Relaxed crystal structures

InAlN2 (I-42d), relaxed in r2SCAN+rVV10:
{"group": "I-42d", "cell": {"a": 4.699, "c": 9.163}, "sites": [["In", "4a", 0, 0, 0], ["Al", "4b", 0, 0, 0.5], ["N", "8d", 0.2984, 0.25, 0.125]]}
